Relaxed structures from a DFT study of Cu substituting for Si at the Σ5 (310)[001] symmetric tilt grain boundary in fluorite NiSi2

They can include metastable forms and reference structures, such as a clean host or a free molecule. Learned potentials proposed many of the starting structures, and made any amorphous part.

A periodic cell (CuNi56Si111), relaxed in r2SCAN with the first 26 atoms held:
168
Lattice="5.3861 8.5162 0 -5.3861 8.5162 0 0 0 24.5604" pbc="T T T"
Ni -2.555 5.174 0.981
Ni 2.831 5.174 0.981
Si -3.897 9 1.099
Si 1.489 9.001 1.099
Si -1.43 9.138 1.162
Si 3.956 9.138 1.162
Ni 0.074 2.162 1.95
Ni 0.074 10.678 1.95
Ni -0.148 6.167 22.592
Ni -0.148 14.683 22.592
Si -3.992 10.443 22.722
Si 1.394 10.443 22.722
Si -1.388 10.543 22.737
Si 3.998 10.544 22.737
Si -1.474 4.523 23.595
Si -1.474 13.039 23.595
Si 1.407 4.787 23.678
Ni -2.56 8.873 23.684
Ni 2.826 8.874 23.684
Si 1.407 13.303 23.678
Ni -4.142 7.049 24.383
Si -1.248 7.027 24.362
Ni 1.244 7.049 24.383
Si 4.138 7.027 24.362
Si 0.133 2.947 24.469
Si 0.133 11.463 24.469
Si -3.953 6.645 2.03
Si 1.435 6.646 2.032
Si -1.295 6.661 2.141
Si 4.089 6.66 2.138
Si -1.285 3.99 2.634
Si 1.468 3.999 2.646
Si -1.295 12.504 2.632
Si 1.471 12.508 2.643
Ni -2.61 8.311 3.023
Ni 2.782 8.306 3.019
Ni 0.079 14.225 3.646
Ni 0.089 5.716 3.656
Si -3.973 10.016 3.696
Si -1.249 10.024 3.708
Si 1.422 10.015 3.68
Si 4.146 10.009 3.718
Ni -2.612 11.727 4.508
Ni 2.792 11.71 4.496
Si -3.991 7.407 4.579
Si -1.241 7.43 4.623
Si 1.413 7.411 4.591
Si 4.142 7.428 4.631
Si -1.269 4.872 5.327
Si -1.267 13.393 5.336
Si 1.443 13.374 5.303
Ni 0.098 0.612 5.436
Si 1.438 4.883 5.351
Ni 0.107 9.143 5.405
Si -1.267 2.314 6.222
Si 1.448 2.323 6.213
Ni -2.642 6.542 6.249
Si -1.267 10.829 6.203
Si 1.483 10.813 6.214
Ni 2.767 6.56 6.277
Ni 0.081 4.027 7
Ni 0.12 12.518 6.978
Si -3.965 8.251 7.115
Si -1.291 8.275 7.052
Si 1.431 8.276 7.112
Si 4.127 8.257 7.129
Si -1.259 5.688 7.913
Ni -2.597 9.942 7.905
Ni 2.821 9.942 7.95
Si -1.234 14.186 7.907
Si 1.413 14.2 7.929
Si 1.413 5.713 8.003
Si -1.228 3.166 8.736
Si 1.454 3.162 8.683
Ni -0.025 7.457 8.68
Si -1.192 11.619 8.686
Si 1.469 11.658 8.7
Ni 0.052 15.902 8.79
Ni 2.889 4.714 9.508
Ni -2.588 4.821 9.573
Si 1.445 8.973 9.639
Si -3.96 9.091 9.597
Si -1.295 9.131 9.779
Si 4.111 9.127 9.833
Ni 0.176 2.371 10.325
Ni 0.187 10.833 10.314
Cu 1.372 6.442 10.426
Si -1.307 6.606 10.418
Si 3.899 6.57 10.445
Si -3.967 6.494 10.462
Si 1.535 4.088 11.279
Si 1.496 12.501 11.317
Ni -2.785 8.16 11.397
Si -1.37 12.244 11.38
Si -1.379 3.75 11.454
Ni 2.672 8.244 11.459
Si -3.997 10.087 12.041
Ni -1.227 9.992 12.103
Si 1.287 10.007 12.078
Si -0.086 5.584 12.164
Ni 4.254 10.02 12.163
Si -0.114 14.104 12.167
Ni -2.788 11.862 13.258
Ni 2.553 11.857 13.286
Si -3.955 7.909 13.408
Si 1.451 7.869 13.401
Si -1.465 8.02 13.364
Si 3.933 8.043 13.399
Ni -0.065 6.347 14.235
Ni -0.051 14.864 14.229
Si -1.41 10.382 14.311
Si 3.957 10.4 14.339
Si -4.11 10.378 14.389
Si 1.284 10.356 14.417
Si -1.465 4.522 14.924
Si 1.306 4.524 14.891
Si -1.452 13.034 14.916
Si 1.3 13.039 14.92
Ni -2.78 8.725 15.279
Ni 2.609 8.716 15.298
Ni -0.07 2.806 15.943
Ni -0.075 11.316 15.945
Si -4.127 7.014 15.988
Si -1.411 7.02 15.962
Si 1.251 7.013 15.989
Si 3.983 7.016 15.956
Ni -2.768 5.314 16.791
Ni 2.622 5.312 16.776
Si -4.133 9.602 16.897
Si -1.408 9.618 16.855
Si 1.253 9.599 16.906
Si 3.984 9.62 16.862
Si 1.283 3.644 17.604
Si -1.423 3.65 17.604
Si -1.427 12.161 17.601
Si 1.28 12.159 17.606
Ni -0.099 7.902 17.709
Ni -0.093 16.416 17.704
Si -1.452 6.204 18.491
Si 1.282 6.205 18.477
Ni -2.755 10.475 18.544
Ni 2.635 10.48 18.546
Si -1.451 14.719 18.485
Si 1.28 14.72 18.485
Ni -0.072 4.506 19.277
Ni -0.078 13.018 19.276
Si -4.118 8.769 19.382
Si -1.42 8.77 19.393
Si 1.267 8.771 19.382
Si 3.969 8.77 19.39
Si -1.395 2.831 20.195
Si 1.271 2.838 20.19
Ni -2.803 7.086 20.206
Ni 2.585 7.086 20.201
Si -1.398 11.344 20.194
Si 1.271 11.354 20.191
Si -1.44 5.366 20.966
Si 1.252 5.359 20.994
Si -1.441 13.882 20.966
Si 1.25 13.873 20.994
Ni -0.038 1.13 21.051
Ni -0.038 9.646 21.052
Ni -2.772 12.22 21.837
Ni 2.615 12.22 21.838
Si -1.415 7.947 21.876
Si 3.971 7.947 21.875
Si -4.077 7.909 22.083
Si 1.309 7.909 22.082

A periodic cell (CuNi56Si111), relaxed in r2SCAN with the first 26 atoms held:
168
Lattice="5.3861 8.5162 0 -5.3861 8.5162 0 0 0 24.5604" pbc="T T T"
Ni -2.555 5.174 0.981
Ni 2.831 5.174 0.981
Si -3.897 9 1.099
Si 1.489 9.001 1.099
Si -1.43 9.138 1.162
Si 3.956 9.138 1.162
Ni 0.074 2.162 1.95
Ni 0.074 10.678 1.95
Ni -0.148 6.167 22.592
Ni -0.148 14.683 22.592
Si -3.992 10.443 22.722
Si 1.394 10.443 22.722
Si -1.388 10.543 22.737
Si 3.998 10.544 22.737
Si -1.474 4.523 23.595
Si -1.474 13.039 23.595
Si 1.407 4.787 23.678
Ni -2.56 8.873 23.684
Ni 2.826 8.874 23.684
Si 1.407 13.303 23.678
Ni -4.142 7.049 24.383
Si -1.248 7.027 24.362
Ni 1.244 7.049 24.383
Si 4.138 7.027 24.362
Si 0.133 2.947 24.469
Si 0.133 11.463 24.469
Si -3.948 6.646 2.032
Si 1.442 6.649 2.024
Si -1.299 6.669 2.134
Si 4.097 6.653 2.137
Si -1.29 3.987 2.629
Si 1.476 3.991 2.644
Si -1.289 12.503 2.636
Si 1.465 12.509 2.631
Ni -2.608 8.317 3.022
Ni 2.794 8.302 3.015
Ni 0.092 5.718 3.624
Ni 0.09 14.227 3.65
Si -3.968 10.025 3.716
Si -1.238 10.013 3.723
Si 1.42 10 3.675
Si 4.145 10.012 3.719
Ni -2.597 11.718 4.505
Ni 2.761 11.707 4.476
Si -3.984 7.42 4.583
Si -1.232 7.427 4.615
Si 1.428 7.392 4.578
Si 4.156 7.432 4.628
Si -1.292 4.878 5.274
Si 1.442 4.872 5.313
Si -1.263 13.383 5.332
Si 1.442 13.379 5.315
Ni 0.104 0.624 5.431
Ni 0.131 9.111 5.414
Si -1.275 2.319 6.197
Ni -2.626 6.552 6.239
Si -1.249 10.82 6.204
Si 1.467 10.82 6.206
Si 1.474 2.336 6.291
Ni 2.782 6.547 6.265
Ni 0.019 4.064 6.902
Ni 0.103 12.529 6.993
Si -1.212 8.212 7.09
Si 1.447 8.236 7.118
Si -3.932 8.279 7.104
Si 4.139 8.267 7.109
Si 1.438 5.593 7.937
Si -1.25 5.686 7.902
Ni -2.469 9.859 7.897
Ni 2.812 9.946 7.919
Si -1.225 14.206 7.914
Si 1.423 14.213 7.908
Cu 1.476 3.166 8.649
Si -1.158 3.168 8.695
Si -1.29 11.676 8.713
Si 1.467 11.672 8.684
Ni 0.088 7.362 8.777
Ni 0.086 15.934 8.765
Ni -2.588 4.821 9.55
Ni 2.897 4.898 9.611
Si 1.432 9.082 9.593
Si -3.933 9.186 9.555
Si -1.268 9.117 9.795
Si 4.079 9.116 9.794
Ni 0.174 10.872 10.311
Ni 0.072 2.299 10.375
Si -3.963 6.518 10.438
Si -1.356 6.585 10.445
Si 1.435 6.48 10.452
Si 4.055 6.637 10.457
Si 1.494 3.954 11.187
Si 1.493 12.531 11.297
Si -1.397 3.744 11.4
Ni -2.794 8.178 11.394
Ni 2.578 8.165 11.415
Si -1.369 12.265 11.397
Si -4.127 10.012 12.075
Ni -1.201 9.995 12.106
Si 1.31 10.035 12.068
Si -0.064 5.545 12.178
Ni 4.117 9.993 12.158
Si -0.083 14.105 12.198
Ni -2.829 11.858 13.223
Ni 2.556 11.881 13.271
Si -3.942 7.9 13.428
Si 1.426 7.903 13.431
Si -1.472 8.037 13.371
Si 3.901 8.035 13.39
Ni -0.062 6.351 14.224
Ni -0.062 14.881 14.241
Si -1.435 10.398 14.303
Si 3.943 10.403 14.335
Si -4.085 10.381 14.411
Si 1.281 10.38 14.411
Si -1.465 4.529 14.918
Si 1.3 4.526 14.9
Si -1.472 13.043 14.905
Si 1.293 13.049 14.918
Ni -2.773 8.729 15.296
Ni 2.596 8.729 15.303
Ni -0.075 2.805 15.937
Ni -0.091 11.323 15.933
Si -4.131 7.025 15.999
Si -1.408 7.022 15.962
Si 1.245 7.016 15.994
Si 3.973 7.028 15.968
Ni -2.769 5.317 16.785
Ni 2.615 5.316 16.779
Si -4.138 9.604 16.903
Si -1.405 9.623 16.864
Si 1.237 9.607 16.906
Si 3.98 9.624 16.862
Si -1.428 3.65 17.602
Si 1.278 3.646 17.604
Si -1.433 12.165 17.602
Si 1.273 12.163 17.599
Ni -0.1 7.9 17.714
Ni -0.098 16.421 17.713
Si -1.456 6.204 18.492
Si 1.278 6.205 18.482
Ni -2.759 10.479 18.546
Ni 2.626 10.481 18.543
Si -1.455 14.72 18.488
Si 1.278 14.723 18.485
Ni -0.078 4.505 19.277
Ni -0.078 13.02 19.274
Si -4.121 8.772 19.387
Si -1.424 8.771 19.394
Si 1.266 8.771 19.385
Si 3.963 8.774 19.394
Si -1.401 2.831 20.194
Si 1.268 2.839 20.192
Ni -2.805 7.086 20.207
Ni 2.583 7.086 20.204
Si -1.399 11.346 20.194
Si 1.268 11.356 20.192
Si -1.442 5.367 20.968
Si 1.25 5.358 20.994
Si -1.441 13.882 20.966
Si 1.248 13.873 20.994
Ni -0.041 1.133 21.053
Ni -0.04 9.648 21.052
Ni -2.772 12.22 21.837
Ni 2.613 12.221 21.838
Si -1.415 7.946 21.877
Si 3.971 7.947 21.876
Si -4.079 7.91 22.084
Si 1.308 7.909 22.083

A periodic cell (CuNi56Si111), relaxed in r2SCAN with the first 26 atoms held:
168
Lattice="5.3861 8.5162 0 -5.3861 8.5162 0 0 0 24.5604" pbc="T T T"
Ni -2.555 5.174 0.981
Ni 2.831 5.174 0.981
Si -3.897 9 1.099
Si 1.489 9.001 1.099
Si -1.43 9.138 1.162
Si 3.956 9.138 1.162
Ni 0.074 2.162 1.95
Ni 0.074 10.678 1.95
Ni -0.148 6.167 22.592
Ni -0.148 14.683 22.592
Si -3.992 10.443 22.722
Si 1.394 10.443 22.722
Si -1.388 10.543 22.737
Si 3.998 10.544 22.737
Si -1.474 4.523 23.595
Si -1.474 13.039 23.595
Si 1.407 4.787 23.678
Ni -2.56 8.873 23.684
Ni 2.826 8.874 23.684
Si 1.407 13.303 23.678
Ni -4.142 7.049 24.383
Si -1.248 7.027 24.362
Ni 1.244 7.049 24.383
Si 4.138 7.027 24.362
Si 0.133 2.947 24.469
Si 0.133 11.463 24.469
Si -3.951 6.646 2.03
Si 1.435 6.646 2.03
Si -1.297 6.662 2.139
Si 4.089 6.662 2.14
Si -1.292 3.99 2.632
Si 1.471 3.996 2.638
Si -1.289 12.506 2.629
Si 1.468 12.511 2.637
Ni -2.607 8.311 3.022
Ni 2.779 8.312 3.02
Ni 0.086 14.231 3.649
Ni 0.085 5.719 3.652
Si -3.972 10.013 3.692
Si -1.242 10.016 3.716
Si 1.411 10.013 3.69
Si 4.142 10.016 3.719
Ni -2.605 11.721 4.497
Ni 2.772 11.72 4.499
Si -3.98 7.41 4.584
Si -1.243 7.432 4.628
Si 1.408 7.415 4.585
Si 4.146 7.432 4.625
Si -1.274 4.873 5.319
Si 1.442 4.872 5.316
Si -1.268 13.391 5.327
Si 1.433 13.387 5.325
Ni 0.102 0.611 5.44
Ni 0.1 9.133 5.433
Si -1.275 2.312 6.204
Si -3.92 10.826 6.206
Si -1.274 10.829 6.21
Si 1.461 10.829 6.215
Ni -2.627 6.555 6.266
Ni 2.766 6.559 6.263
Ni 0.091 4.011 6.979
Ni 0.085 12.528 6.998
Si -3.963 8.253 7.125
Si -1.263 8.263 7.108
Si 1.429 8.265 7.114
Si 4.13 8.254 7.123
Si -1.249 5.676 7.9
Si 1.403 5.688 7.905
Ni -2.584 9.94 7.928
Ni 2.811 9.943 7.928
Si -1.263 14.195 7.923
Si 1.408 14.201 7.931
Si -1.228 3.146 8.706
Si 1.44 3.143 8.683
Si -1.249 11.673 8.726
Si 1.455 11.672 8.696
Ni 0.048 7.391 8.77
Ni 0.047 15.884 8.797
Ni -2.575 4.801 9.535
Ni 2.762 4.808 9.539
Si -3.962 9.07 9.603
Si 1.424 9.089 9.597
Si -1.29 9.138 9.802
Si 4.09 9.099 9.807
Ni 0.156 2.339 10.314
Ni 0.158 10.883 10.317
Si 1.401 6.485 10.448
Si -1.383 6.583 10.433
Si -3.972 6.467 10.487
Si 4.011 6.52 10.507
Si 1.499 3.975 11.305
Si 1.47 12.555 11.317
Si -1.404 3.722 11.391
Ni -2.783 8.167 11.391
Ni 2.569 8.151 11.4
Si -1.35 12.355 11.407
Si -4.122 9.982 12.083
Ni -1.221 10.002 12.109
Si 1.276 10.016 12.074
Ni 4.173 9.955 12.108
Cu -0.016 14.135 12.136
Si -0.109 5.558 12.178
Ni -2.788 11.886 13.249
Si 3.951 7.966 13.336
Ni 2.572 11.859 13.251
Si -3.956 7.812 13.396
Si 1.452 7.893 13.437
Si -1.475 8.04 13.375
Ni -0.06 6.348 14.222
Si -1.422 10.395 14.308
Si 3.963 10.373 14.301
Si -4.062 10.393 14.406
Si 1.316 10.375 14.414
Ni -0.058 14.911 14.363
Si -1.464 4.516 14.911
Si 1.317 4.526 14.903
Si -1.427 13.064 14.889
Si 1.283 13.064 14.878
Ni -2.772 8.728 15.285
Ni 2.615 8.719 15.296
Ni -0.072 2.795 15.92
Ni -0.07 11.311 15.926
Si -4.116 7.04 16.044
Si -1.409 7.018 15.952
Si 1.26 7.009 15.985
Si 3.97 7.034 16.016
Ni -2.758 5.31 16.781
Ni 2.613 5.305 16.784
Si -4.134 9.597 16.898
Si -1.395 9.62 16.855
Si 1.25 9.602 16.901
Si 3.99 9.616 16.856
Si -1.42 3.643 17.59
Si 1.278 3.637 17.597
Si -1.419 12.162 17.591
Si 1.279 12.161 17.594
Ni -0.093 7.894 17.702
Ni -0.092 16.435 17.755
Si -1.444 6.196 18.49
Si 1.276 6.197 18.486
Ni -2.75 10.474 18.537
Ni 2.633 10.477 18.538
Si -1.453 14.718 18.489
Si 1.286 14.719 18.484
Ni -0.075 4.49 19.276
Ni -0.074 13.019 19.272
Si -4.11 8.777 19.404
Si -1.417 8.766 19.387
Si 1.27 8.768 19.378
Si 3.962 8.779 19.412
Si -1.399 2.825 20.195
Si 1.275 2.832 20.189
Ni -2.795 7.081 20.204
Ni 2.582 7.082 20.203
Si -1.396 11.346 20.189
Si 1.271 11.355 20.187
Si -1.437 5.361 20.966
Si 1.25 5.354 20.994
Ni -0.037 9.646 21.047
Si -1.439 13.879 20.966
Si 1.251 13.871 20.994
Ni -0.037 1.135 21.065
Ni -2.77 12.218 21.836
Ni 2.613 12.218 21.837
Si -1.412 7.947 21.877
Si 3.97 7.945 21.877
Si -4.076 7.908 22.082
Si 1.308 7.908 22.084

A periodic cell (CuNi56Si111), relaxed in r2SCAN with the first 26 atoms held:
168
Lattice="5.3861 8.5162 0 -5.3861 8.5162 0 0 0 24.5604" pbc="T T T"
Ni -2.555 5.174 0.981
Ni 2.831 5.174 0.981
Si -3.897 9 1.099
Si 1.489 9.001 1.099
Si -1.43 9.138 1.162
Si 3.956 9.138 1.162
Ni 0.074 2.162 1.95
Ni 0.074 10.678 1.95
Ni -0.148 6.167 22.592
Ni -0.148 14.683 22.592
Si -3.992 10.443 22.722
Si 1.394 10.443 22.722
Si -1.388 10.543 22.737
Si 3.998 10.544 22.737
Si -1.474 4.523 23.595
Si -1.474 13.039 23.595
Si 1.407 4.787 23.678
Ni -2.56 8.873 23.684
Ni 2.826 8.874 23.684
Si 1.407 13.303 23.678
Ni -4.142 7.049 24.383
Si -1.248 7.027 24.362
Ni 1.244 7.049 24.383
Si 4.138 7.027 24.362
Si 0.133 2.947 24.469
Si 0.133 11.463 24.469
Si -3.953 6.645 2.03
Si 1.435 6.647 2.028
Si -1.299 6.664 2.137
Si 4.088 6.661 2.142
Si -1.295 3.988 2.631
Si 1.469 3.993 2.641
Si -1.292 12.502 2.634
Si 1.468 12.509 2.637
Ni -2.612 8.308 3.019
Ni 2.779 8.307 3.029
Ni 0.085 5.718 3.643
Si -3.976 10.007 3.695
Si -1.247 10.009 3.717
Si 1.405 10.006 3.693
Si 4.143 10.011 3.72
Ni 0.087 14.228 3.651
Ni -2.608 11.708 4.506
Ni 2.767 11.714 4.502
Si -3.98 7.412 4.591
Si -1.252 7.424 4.626
Si 1.407 7.404 4.592
Si 4.148 7.425 4.632
Si -1.279 4.875 5.308
Si 1.439 4.866 5.308
Si -1.269 13.379 5.322
Si 1.43 13.382 5.326
Ni 0.103 0.608 5.443
Ni 0.086 9.118 5.438
Si -1.281 2.301 6.202
Si -3.922 10.816 6.224
Si -1.283 10.814 6.223
Si 1.447 10.816 6.207
Ni 2.774 6.537 6.269
Ni -2.631 6.551 6.266
Ni 0.082 4.016 6.958
Ni 0.077 12.521 6.999
Si -1.269 8.249 7.129
Si 1.422 8.236 7.107
Si 4.131 8.245 7.121
Si -3.964 8.26 7.152
Si -1.26 5.669 7.902
Si 1.416 5.656 7.918
Ni 2.787 9.916 7.908
Si -1.266 14.177 7.936
Si 1.395 14.203 7.918
Ni -2.586 9.926 7.96
Si 1.421 3.133 8.681
Si -1.269 3.15 8.658
Si -1.241 11.645 8.736
Si 1.449 11.649 8.678
Ni 0.063 7.355 8.768
Ni 0.048 15.893 8.8
Ni -2.611 4.797 9.535
Ni 2.77 4.766 9.575
Si 1.422 9.047 9.599
Si -3.968 9.099 9.737
Si -1.282 9.099 9.823
Si 4.079 9.1 9.803
Ni 0.059 2.37 10.239
Ni 0.181 10.854 10.318
Si -1.337 6.514 10.441
Si 3.997 6.545 10.449
Si 1.392 6.429 10.47
Si -3.958 6.489 10.456
Si 1.485 12.523 11.308
Si -1.397 3.755 11.386
Si 1.469 3.838 11.364
Ni -2.676 8.061 11.403
Ni 2.574 8.091 11.407
Si -1.387 12.223 11.426
Si 1.416 10.042 12.033
Ni 3.951 10.041 12.034
Cu -4.138 9.983 12.081
Ni -1.095 9.952 12.149
Si -0.051 5.513 12.219
Si -0.094 14.094 12.192
Ni -2.736 11.946 13.331
Ni 2.568 11.897 13.284
Si 1.41 7.905 13.429
Si -3.941 7.996 13.389
Si -1.464 8.026 13.4
Si 3.913 8.059 13.364
Ni -0.055 6.343 14.249
Ni -0.044 14.911 14.221
Si -4.055 10.386 14.338
Si -1.422 10.392 14.323
Si 3.987 10.399 14.273
Si 1.257 10.384 14.382
Si -1.452 4.525 14.926
Si 1.326 4.534 14.937
Si -1.429 13.077 14.935
Si 1.302 13.068 14.907
Ni -2.744 8.729 15.315
Ni 2.603 8.744 15.276
Ni -0.061 2.807 15.914
Si 3.982 7.041 15.948
Ni -0.065 11.342 15.946
Si -4.113 7.04 15.975
Si -1.398 7.024 15.971
Si 1.266 7.025 15.994
Ni -2.764 5.321 16.783
Ni 2.635 5.336 16.8
Si 3.987 9.636 16.841
Si -4.124 9.62 16.872
Si -1.389 9.636 16.866
Si 1.26 9.618 16.896
Si -1.414 3.649 17.584
Si 1.286 3.655 17.588
Si -1.42 12.176 17.604
Si 1.291 12.169 17.608
Ni -0.081 7.912 17.712
Ni -0.091 16.432 17.693
Si -1.446 6.214 18.484
Si 1.29 6.216 18.49
Ni -2.754 10.493 18.541
Ni 2.642 10.484 18.542
Si -1.44 14.736 18.494
Si 1.282 14.732 18.472
Ni -0.072 4.51 19.266
Ni -0.07 13.027 19.278
Si -4.115 8.782 19.369
Si -1.42 8.78 19.386
Si 1.279 8.778 19.384
Si 3.973 8.776 19.386
Si -1.39 2.835 20.191
Si 1.272 2.844 20.188
Ni -2.801 7.094 20.199
Ni 2.592 7.094 20.212
Si -1.395 11.353 20.193
Si 1.275 11.358 20.187
Ni -0.034 1.132 21.049
Si -1.44 5.37 20.961
Si 1.254 5.362 20.991
Ni -0.037 9.651 21.048
Si -1.439 13.884 20.967
Si 1.257 13.88 20.993
Ni -2.772 12.222 21.839
Ni 2.617 12.222 21.837
Si -1.413 7.949 21.873
Si 3.977 7.952 21.878
Si -4.076 7.91 22.081
Si 1.31 7.911 22.083

A periodic cell (CuNi56Si111), relaxed in r2SCAN with the first 26 atoms held:
168
Lattice="5.3861 8.5162 0 -5.3861 8.5162 0 0 0 24.5604" pbc="T T T"
Ni -2.555 5.174 0.981
Ni 2.831 5.174 0.981
Si -3.897 9 1.099
Si 1.489 9.001 1.099
Si -1.43 9.138 1.162
Si 3.956 9.138 1.162
Ni 0.074 2.162 1.95
Ni 0.074 10.678 1.95
Ni -0.148 6.167 22.592
Ni -0.148 14.683 22.592
Si -3.992 10.443 22.722
Si 1.394 10.443 22.722
Si -1.388 10.543 22.737
Si 3.998 10.544 22.737
Si -1.474 4.523 23.595
Si -1.474 13.039 23.595
Si 1.407 4.787 23.678
Ni -2.56 8.873 23.684
Ni 2.826 8.874 23.684
Si 1.407 13.303 23.678
Ni -4.142 7.049 24.383
Si -1.248 7.027 24.362
Ni 1.244 7.049 24.383
Si 4.138 7.027 24.362
Si 0.133 2.947 24.469
Si 0.133 11.463 24.469
Si -3.95 6.646 2.03
Si 1.436 6.645 2.03
Si -1.299 6.661 2.141
Si 4.09 6.659 2.139
Si -1.288 3.986 2.627
Si 1.47 3.992 2.642
Si -1.293 12.504 2.636
Si 1.474 12.51 2.639
Ni -2.609 8.312 3.022
Ni 2.782 8.313 3.016
Ni 0.086 5.709 3.648
Si -3.972 10.017 3.699
Si -1.247 10.017 3.72
Si 1.414 10.009 3.691
Si 4.151 10.01 3.72
Ni 0.089 14.233 3.654
Ni -2.612 11.719 4.512
Ni 2.789 11.712 4.493
Si -3.975 7.412 4.59
Si -1.241 7.424 4.624
Si 1.404 7.41 4.573
Si 4.152 7.44 4.62
Si -1.264 4.867 5.327
Si 1.434 4.87 5.33
Si -1.267 13.388 5.324
Si 1.455 13.382 5.31
Ni 0.108 0.617 5.444
Ni 0.096 9.119 5.429
Si -1.273 2.311 6.217
Ni 2.761 6.567 6.243
Si -3.919 10.832 6.248
Si -1.27 10.82 6.213
Si 1.47 10.81 6.198
Ni -2.612 6.55 6.265
Ni 0.083 4.014 7.006
Ni 0.117 12.507 6.966
Si 1.416 8.25 7.12
Si -3.943 8.263 7.117
Si -1.254 8.253 7.121
Si 4.125 8.258 7.113
Si -1.219 14.189 7.847
Si -1.254 5.676 7.93
Si 1.408 5.689 7.913
Ni -2.565 9.94 7.947
Ni 2.789 9.936 7.926
Si 1.419 14.185 7.909
Si -1.246 3.15 8.726
Si -1.21 11.658 8.712
Si 1.45 11.667 8.7
Si 1.44 3.156 8.764
Ni 0.05 7.375 8.796
Ni 0.065 15.877 8.754
Ni 2.864 4.833 9.438
Ni -2.604 4.822 9.567
Si -3.974 9.061 9.596
Si 1.416 9.056 9.614
Si -1.291 9.132 9.819
Si 4.055 9.062 9.789
Ni 0.081 2.225 10.288
Ni 0.175 10.864 10.342
Si 4.009 6.556 10.422
Si 1.428 6.382 10.478
Si -3.984 6.504 10.47
Si -1.392 6.6 10.481
Cu 1.45 4.046 11.25
Si 1.498 12.522 11.325
Si -1.343 3.718 11.386
Ni 2.575 8.102 11.403
Ni -2.815 8.183 11.415
Si -1.508 12.279 11.376
Si 1.399 10.044 12.048
Si -3.885 10.221 11.992
Ni -1.298 10.038 12.095
Ni 3.985 10.016 12.075
Si -0.109 5.554 12.174
Si -0.12 14.067 12.186
Ni 2.576 11.886 13.29
Si 1.413 7.904 13.426
Si -3.998 7.987 13.411
Si 3.903 8.041 13.377
Si -1.494 8.055 13.383
Ni -2.76 11.898 13.377
Ni -0.087 6.367 14.228
Ni -0.062 14.886 14.224
Si -1.41 10.38 14.329
Si 3.965 10.379 14.299
Si -4.113 10.368 14.377
Si 1.279 10.366 14.399
Si -1.461 4.536 14.917
Si 1.295 4.547 14.916
Si -1.446 13.051 14.946
Si 1.3 13.059 14.908
Ni -2.785 8.732 15.3
Ni 2.605 8.724 15.293
Ni -0.084 2.816 15.922
Ni -0.061 11.328 15.947
Si -4.13 7.021 15.983
Si -1.422 7.027 15.963
Si 1.244 7.018 15.985
Si 3.977 7.025 15.956
Ni -2.77 5.317 16.786
Ni 2.616 5.327 16.792
Si -4.143 9.619 16.894
Si -1.404 9.629 16.858
Si 1.256 9.607 16.905
Si 3.98 9.629 16.854
Si -1.428 3.649 17.596
Si 1.277 3.649 17.591
Si -1.429 12.17 17.597
Si 1.287 12.162 17.61
Ni -0.099 7.907 17.707
Ni -0.097 16.424 17.702
Si -1.454 6.208 18.486
Si 1.278 6.213 18.486
Ni -2.757 10.486 18.542
Ni 2.636 10.479 18.55
Si -1.453 14.729 18.491
Si 1.277 14.727 18.479
Ni -0.077 4.506 19.269
Ni -0.079 13.024 19.273
Si -4.118 8.774 19.378
Si -1.424 8.775 19.39
Si 1.268 8.772 19.383
Si 3.968 8.771 19.393
Si -1.395 2.831 20.195
Si 1.269 2.842 20.189
Ni -2.803 7.089 20.203
Ni 2.583 7.09 20.209
Si -1.399 11.349 20.193
Si 1.27 11.358 20.189
Si -1.441 5.368 20.964
Si 1.251 5.359 20.992
Ni -0.04 9.649 21.049
Si -1.442 13.884 20.967
Si 1.251 13.876 20.992
Ni -0.035 1.131 21.051
Ni -2.773 12.221 21.838
Ni 2.614 12.222 21.837
Si -1.415 7.948 21.875
Si 3.972 7.949 21.877
Si -4.077 7.91 22.083
Si 1.308 7.911 22.084
